Relaxed structures from a DFT study of F on Se's site in free-standing monolayer 1T-HfSe2

They can include metastable forms and reference structures, such as a clean host or a free molecule. Learned potentials proposed many of the starting structures, and made any amorphous part.

A slab (FHf36Se71, net moment 1 μB), relaxed in HSE06:
108
Lattice="22.623 0 0 -11.3115 19.5921 0 0 0 19" pbc="T T F"
Se 20.644 1.035 7.831
Se 3.932 4.446 7.815
Se 1.859 1.098 7.903
Se -0.005 4.325 7.903
Se 5.684 1.1 7.97
Se 9.434 1.096 8.025
Se 13.179 1.092 8.031
Se 16.911 1.089 7.979
Se 18.836 4.331 7.956
Se 7.582 4.377 8.008
Se 11.321 4.365 8.029
Se 15.072 4.36 8.029
Se -1.902 7.611 7.984
Se 1.909 7.637 7.967
Se 5.697 7.642 8.004
Se 9.449 7.631 8.046
Se 16.968 7.606 8.035
Se -3.78 10.878 8.034
Se -0.011 10.883 8.002
Se 3.781 10.888 8.02
Se 7.557 10.886 8.024
Se 15.081 10.883 8.041
Se -5.666 14.145 8.034
Se -1.899 14.143 8.032
Se 1.873 14.142 8.026
Se 5.65 14.134 8.026
Se 9.427 14.138 8.024
Se 13.187 14.157 8.033
Se -7.555 17.405 7.985
Se -3.777 17.407 8.006
Se -0.014 17.41 8.029
Se 3.747 17.402 8.01
Se 7.513 17.367 7.976
Se 11.285 17.412 7.954
Se 13.206 7.622 8.055
Se 11.32 10.889 8.053
Hf 2.125 3.404 9.188
Hf 20.694 3.206 9.421
Hf 11.238 19.584 9.419
Hf 3.755 0.022 9.476
Hf 5.756 3.263 9.546
Hf 0.012 6.506 9.474
Hf 3.819 6.619 9.544
Hf 1.874 9.802 9.548
Hf 7.498 19.567 9.466
Hf 16.941 3.25 9.56
Hf 9.462 3.268 9.589
Hf 13.194 3.264 9.599
Hf 7.57 6.547 9.599
Hf 11.323 6.54 9.616
Hf 15.086 6.529 9.61
Hf 18.857 6.518 9.566
Hf -5.656 9.792 9.599
Hf -1.884 9.782 9.57
Hf 5.676 9.826 9.583
Hf 9.44 9.802 9.613
Hf 13.199 9.797 9.616
Hf -7.544 13.063 9.598
Hf -3.777 13.057 9.591
Hf -0.011 13.057 9.586
Hf 3.758 13.058 9.58
Hf 7.538 13.06 9.593
Hf 11.312 13.065 9.605
Hf -5.667 16.335 9.572
Hf -1.895 16.319 9.588
Hf 1.868 16.316 9.586
Hf 5.629 16.313 9.569
Hf 9.4 16.311 9.555
Hf 13.188 16.336 9.564
Hf -3.771 19.579 9.552
Hf -0.009 19.582 9.585
Hf 3.746 19.576 9.572
F -0.332 1.985 10.267
Se 3.68 2.246 10.971
Se -1.828 5.322 11.035
Se 1.9 5.331 10.97
Se -9.503 18.613 11.035
Se 7.525 2.174 11.14
Se 15.098 2.164 11.145
Se 18.908 2.152 11.052
Se 5.65 5.44 11.096
Se 16.995 5.413 11.131
Se 0.011 8.643 11.087
Se -3.749 8.667 11.141
Se 3.761 8.696 11.136
Se -1.89 11.949 11.139
Se 1.878 11.951 11.132
Se -3.793 15.245 11.14
Se 3.763 15.233 11.141
Se -7.567 15.276 11.141
Se 7.539 15.257 11.14
Se 11.299 15.276 11.127
Se -5.708 18.545 11.09
Se -1.908 18.507 11.136
Se 1.878 18.498 11.144
Se 5.671 18.511 11.098
Se 9.433 18.562 11.05
Se 11.31 2.168 11.156
Se 9.43 5.439 11.159
Se 13.209 5.433 11.165
Se 7.539 8.714 11.155
Se 11.317 8.712 11.185
Se 15.095 8.701 11.165
Se -5.659 11.971 11.155
Se 5.648 11.976 11.151
Se 9.424 11.988 11.16
Se 13.196 11.988 11.163
Se -0.014 15.229 11.154

A slab (FHf36Se71, charge +1), relaxed in r2SCAN+rVV10:
108
Lattice="22.5286 0 0 -11.2643 19.5103 0 0 0 19" pbc="T T F"
Se 1.914 1.058 7.818
Se 20.606 1.058 7.815
Se -0.004 4.383 7.82
Se 18.744 4.35 7.915
Se 3.781 4.353 7.919
Se 11.26 17.309 7.915
Se 5.66 1.098 7.971
Se 9.388 1.094 8.028
Se 13.129 1.093 8.025
Se 16.86 1.096 7.966
Se 7.507 4.345 8.035
Se 11.257 4.344 8.049
Se 15.011 4.344 8.027
Se -1.909 7.606 7.973
Se 1.904 7.606 7.978
Se 5.637 7.583 8.039
Se 16.883 7.583 8.029
Se -3.77 10.837 8.029
Se -0.002 10.842 8.015
Se 3.764 10.836 8.037
Se 15.006 10.832 8.047
Se -5.642 14.077 8.026
Se -1.882 14.087 8.027
Se 1.876 14.085 8.029
Se 5.633 14.074 8.031
Se 9.388 14.08 8.03
Se 13.129 14.081 8.028
Se -7.511 17.306 7.968
Se -3.753 17.338 8.008
Se -0.004 17.342 8.024
Se 3.745 17.335 8.007
Se 7.503 17.303 7.968
Se 9.383 7.587 8.069
Se 13.132 7.587 8.063
Se 7.512 10.83 8.056
Se 11.257 10.832 8.065
Hf 1.911 3.272 9.304
Hf 20.614 3.269 9.309
Hf 11.26 19.469 9.307
Hf 18.774 0 9.448
Hf 3.746 0 9.452
Hf -0.004 6.497 9.456
Hf 5.643 3.238 9.562
Hf 9.388 3.248 9.598
Hf 13.134 3.248 9.593
Hf 16.878 3.239 9.553
Hf -3.757 6.518 9.556
Hf 3.748 6.52 9.566
Hf 7.504 6.501 9.618
Hf 11.26 6.504 9.627
Hf 15.017 6.501 9.608
Hf -1.875 9.756 9.564
Hf 1.865 9.757 9.57
Hf 5.629 9.758 9.606
Hf 9.385 9.752 9.629
Hf 13.136 9.752 9.624
Hf 16.892 9.757 9.595
Hf -3.756 13.006 9.584
Hf -0.004 13.007 9.585
Hf 3.748 13.006 9.589
Hf 7.502 13.002 9.6
Hf 11.26 13.006 9.61
Hf 15.019 13.001 9.594
Hf -9.375 16.249 9.554
Hf 9.367 16.249 9.555
Hf -5.63 16.26 9.558
Hf -1.879 16.255 9.58
Hf 1.872 16.255 9.58
Hf 5.622 16.261 9.56
Hf -3.76 19.499 9.56
Hf -0.004 19.505 9.581
Hf 3.752 19.5 9.556
F -0.009 2.164 10.094
Se 3.621 2.177 11.003
Se 18.895 2.178 11
Se -1.831 5.299 11.004
Se 1.82 5.297 11.006
Se -9.466 18.527 11.001
Se 9.457 18.528 11
Se 7.469 2.158 11.132
Se 15.051 2.16 11.125
Se 5.59 5.393 11.126
Se 16.929 5.394 11.117
Se -3.738 8.64 11.13
Se -0.006 8.613 11.087
Se 3.727 8.639 11.139
Se -1.881 11.909 11.135
Se 1.87 11.91 11.139
Se -7.528 15.207 11.127
Se -3.77 15.182 11.131
Se -0.005 15.175 11.139
Se 3.761 15.184 11.134
Se 7.52 15.209 11.13
Se 11.261 15.217 11.118
Se -1.894 18.429 11.131
Se 1.886 18.43 11.13
Se -5.685 18.451 11.08
Se 5.676 18.453 11.078
Se 11.261 2.161 11.151
Se 9.374 5.405 11.169
Se 13.149 5.406 11.164
Se 7.493 8.665 11.173
Se 11.262 8.669 11.185
Se 15.029 8.665 11.164
Se -5.634 11.923 11.15
Se 5.625 11.925 11.159
Se 9.38 11.936 11.168
Se 13.142 11.936 11.164

A slab (FHf36Se71, charge +1), relaxed in rev-vdW-DF2:
108
Lattice="22.4991 0 0 -11.2495 19.4848 0 0 0 19" pbc="T T F"
Se 1.918 1.059 7.788
Se 20.579 1.059 7.788
Se -0.001 4.382 7.791
Se 5.661 1.102 7.944
Se 16.837 1.102 7.946
Se 3.787 4.352 7.892
Se 18.713 4.352 7.895
Se 1.909 7.6 7.949
Se -7.497 17.279 7.943
Se 7.497 17.279 7.944
Se 11.249 17.278 7.888
Se 9.383 1.096 8.007
Se 13.116 1.097 8.009
Se 7.505 4.344 8.014
Se 11.25 4.344 8.035
Se 14.994 4.344 8.016
Se -1.91 7.6 7.95
Se 5.638 7.575 8.015
Se 16.86 7.575 8.018
Se -3.765 10.824 8.011
Se -0.001 10.831 7.989
Se 3.765 10.825 8.009
Se 7.511 10.817 8.034
Se 14.988 10.817 8.036
Se -5.632 14.057 8.008
Se -1.877 14.07 8.005
Se 1.876 14.071 8.005
Se 5.631 14.058 8.008
Se 9.383 14.06 8.012
Se 13.116 14.06 8.012
Se -3.743 17.316 7.984
Se 0 17.321 8.004
Se 3.743 17.316 7.985
Se 9.38 7.58 8.056
Se 13.12 7.58 8.057
Se 11.25 10.818 8.055
Hf 1.921 3.274 9.295
Hf 20.581 3.272 9.299
Hf 11.249 19.433 9.292
Hf 3.745 0.003 9.433
Hf 18.754 0.003 9.434
Hf 0 6.489 9.439
Hf 5.646 3.236 9.557
Hf 9.382 3.246 9.597
Hf 13.119 3.246 9.599
Hf 16.855 3.236 9.559
Hf -3.75 6.517 9.562
Hf 3.75 6.519 9.559
Hf 7.5 6.495 9.62
Hf 11.25 6.498 9.636
Hf 15 6.495 9.622
Hf -5.626 9.749 9.601
Hf -1.867 9.746 9.56
Hf 1.866 9.747 9.558
Hf 5.627 9.749 9.598
Hf 9.378 9.741 9.635
Hf 13.122 9.741 9.636
Hf -7.495 12.985 9.597
Hf -3.746 12.992 9.582
Hf 0 12.993 9.58
Hf 3.746 12.992 9.581
Hf 7.495 12.985 9.596
Hf 11.25 12.99 9.617
Hf -9.355 16.225 9.554
Hf -5.617 16.243 9.553
Hf -1.873 16.236 9.578
Hf 1.873 16.236 9.578
Hf 5.617 16.243 9.554
Hf 9.355 16.225 9.554
Hf -3.751 19.475 9.553
Hf 0 19.48 9.579
Hf 3.751 19.475 9.556
F -0.002 2.165 10.092
Se 3.622 2.176 11.01
Se 18.877 2.175 11.012
Se -1.821 5.294 11.015
Se 1.822 5.294 11.013
Se -9.45 18.507 11.008
Se 9.45 18.507 11.008
Se 7.462 2.156 11.145
Se 15.036 2.156 11.148
Se 5.585 5.388 11.14
Se 16.914 5.388 11.143
Se 0 8.601 11.094
Se 3.725 8.632 11.148
Se -1.872 11.895 11.149
Se 1.872 11.894 11.148
Se -7.512 15.192 11.144
Se -3.761 15.166 11.146
Se 3.761 15.165 11.146
Se 7.512 15.191 11.145
Se 11.25 15.202 11.136
Se -5.677 18.432 11.088
Se -1.889 18.407 11.145
Se 1.888 18.407 11.146
Se 5.677 18.432 11.09
Se 11.249 2.158 11.171
Se 9.363 5.398 11.19
Se 13.134 5.398 11.192
Se -3.725 8.632 11.151
Se 7.482 8.658 11.19
Se 11.249 8.661 11.212
Se 15.016 8.658 11.192
Se -5.62 11.912 11.172
Se 5.62 11.911 11.17
Se 9.368 11.925 11.188
Se 13.13 11.925 11.189
Se 0 15.156 11.154

A slab (FHf36Se71, net moment 1 μB), relaxed in r2SCAN+rVV10:
108
Lattice="22.5286 0 0 -11.2643 19.5103 0 0 0 19" pbc="T T F"
Se 20.574 1.04 7.815
Se 1.876 1.077 7.857
Se -0.007 4.34 7.859
Se 18.757 4.326 7.933
Se 3.859 4.398 7.859
Se 11.246 17.333 7.934
Se 5.659 1.099 7.967
Se 9.392 1.094 8.021
Se 13.127 1.09 8.022
Se 16.85 1.089 7.968
Se 11.266 4.347 8.031
Se 15.011 4.342 8.021
Se 7.529 4.354 8.021
Se -1.898 7.59 7.975
Se 1.904 7.605 7.974
Se 5.656 7.598 8.026
Se 16.892 7.577 8.025
Se -3.766 10.833 8.026
Se -0.006 10.838 8.003
Se 3.765 10.838 8.031
Se 7.518 10.836 8.039
Se 15.012 10.835 8.035
Se -5.643 14.082 8.024
Se -1.887 14.083 8.022
Se 1.871 14.082 8.025
Se 5.63 14.074 8.029
Se 9.386 14.08 8.027
Se 13.129 14.092 8.026
Se -7.519 17.323 7.971
Se -3.759 17.336 7.996
Se -0.009 17.339 8.02
Se 3.739 17.331 8.002
Se 7.49 17.299 7.971
Se 9.395 7.594 8.057
Se 13.142 7.589 8.054
Se 11.264 10.839 8.057
Hf 2.035 3.343 9.221
Hf 20.62 3.219 9.373
Hf 11.22 19.5 9.373
Hf 3.741 0.014 9.459
Hf 16.877 3.238 9.547
Hf 0.005 6.484 9.464
Hf -3.758 19.496 9.548
Hf 7.486 19.497 9.453
Hf 5.696 3.242 9.558
Hf 13.138 3.249 9.59
Hf 9.41 3.252 9.588
Hf -3.752 6.499 9.554
Hf 7.523 6.512 9.611
Hf 11.27 6.509 9.617
Hf 15.021 6.501 9.601
Hf 3.778 6.564 9.563
Hf -1.877 9.746 9.564
Hf 1.863 9.76 9.557
Hf 5.644 9.775 9.597
Hf 9.395 9.757 9.622
Hf 13.141 9.755 9.615
Hf 16.894 9.754 9.59
Hf -3.76 13.004 9.58
Hf -0.009 13.004 9.58
Hf 3.744 13.005 9.584
Hf 7.505 13.006 9.599
Hf 11.263 13.01 9.605
Hf 15.016 13.006 9.59
Hf 9.365 16.249 9.551
Hf -9.389 16.264 9.553
Hf -5.64 16.263 9.559
Hf -1.884 16.252 9.576
Hf 1.865 16.252 9.577
Hf 5.613 16.252 9.564
Hf -0.007 19.502 9.575
Hf 3.74 19.497 9.56
F -0.197 2.054 10.18
Se 3.639 2.209 10.979
Se 18.86 2.157 11.024
Se -1.825 5.298 11.018
Se 1.855 5.296 10.982
Se -9.464 18.534 11.016
Se 9.421 18.508 11.026
Se 7.484 2.159 11.136
Se 11.263 2.158 11.146
Se 15.044 2.158 11.131
Se 5.611 5.405 11.113
Se 16.926 5.391 11.117
Se -3.737 8.631 11.132
Se 0.001 8.607 11.084
Se 3.734 8.651 11.144
Se -5.635 11.922 11.145
Se -1.883 11.903 11.13
Se 1.867 11.906 11.133
Se -7.534 15.211 11.13
Se -3.775 15.181 11.127
Se -0.011 15.17 11.142
Se 3.751 15.177 11.135
Se 7.514 15.204 11.137
Se 11.256 15.216 11.119
Se -1.897 18.428 11.125
Se 1.876 18.425 11.13
Se 5.66 18.444 11.085
Se -5.686 18.46 11.078
Se 9.385 5.409 11.161
Se 13.154 5.407 11.158
Se 7.502 8.672 11.165
Se 11.268 8.672 11.185
Se 15.031 8.663 11.157
Se 5.623 11.927 11.156
Se 9.384 11.939 11.164
Se 13.142 11.937 11.159

A slab (FHf36Se71, net moment 1 μB), relaxed in rev-vdW-DF2:
108
Lattice="22.4991 0 0 -11.2495 19.4848 0 0 0 19" pbc="T T F"
Se 1.918 1.058 7.79
Se 20.579 1.056 7.787
Se 0.001 4.379 7.788
Se 5.661 1.1 7.946
Se 16.837 1.1 7.945
Se 3.788 4.352 7.892
Se 18.711 4.352 7.892
Se -1.909 7.6 7.944
Se 1.909 7.6 7.945
Se -7.498 17.28 7.943
Se 7.497 17.279 7.943
Se 11.249 17.278 7.893
Se 9.382 1.096 8.007
Se 13.116 1.096 8.007
Se 7.505 4.344 8.011
Se 11.249 4.344 8.034
Se 14.994 4.344 8.01
Se 5.639 7.576 8.014
Se 16.86 7.575 8.013
Se -3.766 10.826 8.004
Se 0 10.833 7.985
Se 3.766 10.826 8.005
Se 7.511 10.819 8.036
Se 14.987 10.819 8.034
Se -5.633 14.059 8.007
Se -1.876 14.072 8.003
Se 1.876 14.072 8.003
Se 5.633 14.058 8.008
Se 9.383 14.061 8.014
Se 13.115 14.062 8.014
Se -3.743 17.316 7.986
Se -0.001 17.321 8.001
Se 3.743 17.316 7.985
Se 9.379 7.581 8.055
Se 13.119 7.58 8.054
Se 11.249 10.82 8.053
Hf 1.924 3.274 9.296
Hf 20.578 3.272 9.294
Hf 11.248 19.437 9.297
Hf 3.746 0.002 9.439
Hf 18.751 0.001 9.438
Hf 0 6.49 9.437
Hf 5.648 3.236 9.558
Hf 9.383 3.245 9.598
Hf 13.117 3.245 9.598
Hf 16.852 3.236 9.557
Hf -3.751 6.518 9.557
Hf 3.752 6.52 9.558
Hf 7.5 6.495 9.62
Hf 11.25 6.498 9.636
Hf 14.999 6.495 9.619
Hf -5.627 9.749 9.598
Hf -1.867 9.747 9.554
Hf 1.866 9.747 9.555
Hf 9.378 9.741 9.637
Hf 13.122 9.741 9.635
Hf 5.627 9.75 9.599
Hf -7.495 12.985 9.598
Hf -3.746 12.992 9.58
Hf -0.001 12.993 9.578
Hf 3.745 12.992 9.58
Hf 7.495 12.986 9.6
Hf 11.249 12.991 9.62
Hf -9.356 16.226 9.558
Hf -5.617 16.242 9.556
Hf -1.873 16.236 9.579
Hf 1.872 16.236 9.579
Hf 5.616 16.242 9.555
Hf 9.355 16.226 9.557
Hf -3.75 19.475 9.555
Hf -0.001 19.479 9.58
Hf 3.749 19.475 9.555
F -0.003 2.159 10.1
Se 3.621 2.177 11.015
Se 18.878 2.177 11.014
Se -1.822 5.294 11.011
Se 1.821 5.295 11.012
Se -9.451 18.507 11.013
Se 9.449 18.507 11.013
Se 7.463 2.155 11.148
Se 15.036 2.155 11.148
Se 5.584 5.389 11.142
Se 16.914 5.389 11.141
Se -3.724 8.631 11.147
Se -0.001 8.6 11.094
Se 3.723 8.632 11.148
Se -1.872 11.893 11.148
Se 1.871 11.893 11.148
Se -7.512 15.19 11.148
Se 7.511 15.191 11.148
Se 11.249 15.201 11.145
Se -5.675 18.431 11.094
Se -1.889 18.406 11.149
Se 1.888 18.406 11.149
Se 5.675 18.431 11.093
Se 11.249 2.157 11.175
Se 9.364 5.398 11.192
Se 13.135 5.398 11.191
Se 7.482 8.657 11.195
Se 11.25 8.659 11.213
Se 15.017 8.657 11.193
Se -5.619 11.91 11.172
Se 5.618 11.911 11.173
Se 9.368 11.924 11.193
Se 13.131 11.923 11.192
Se -3.761 15.163 11.151
Se 0 15.154 11.155
Se 3.76 15.164 11.151
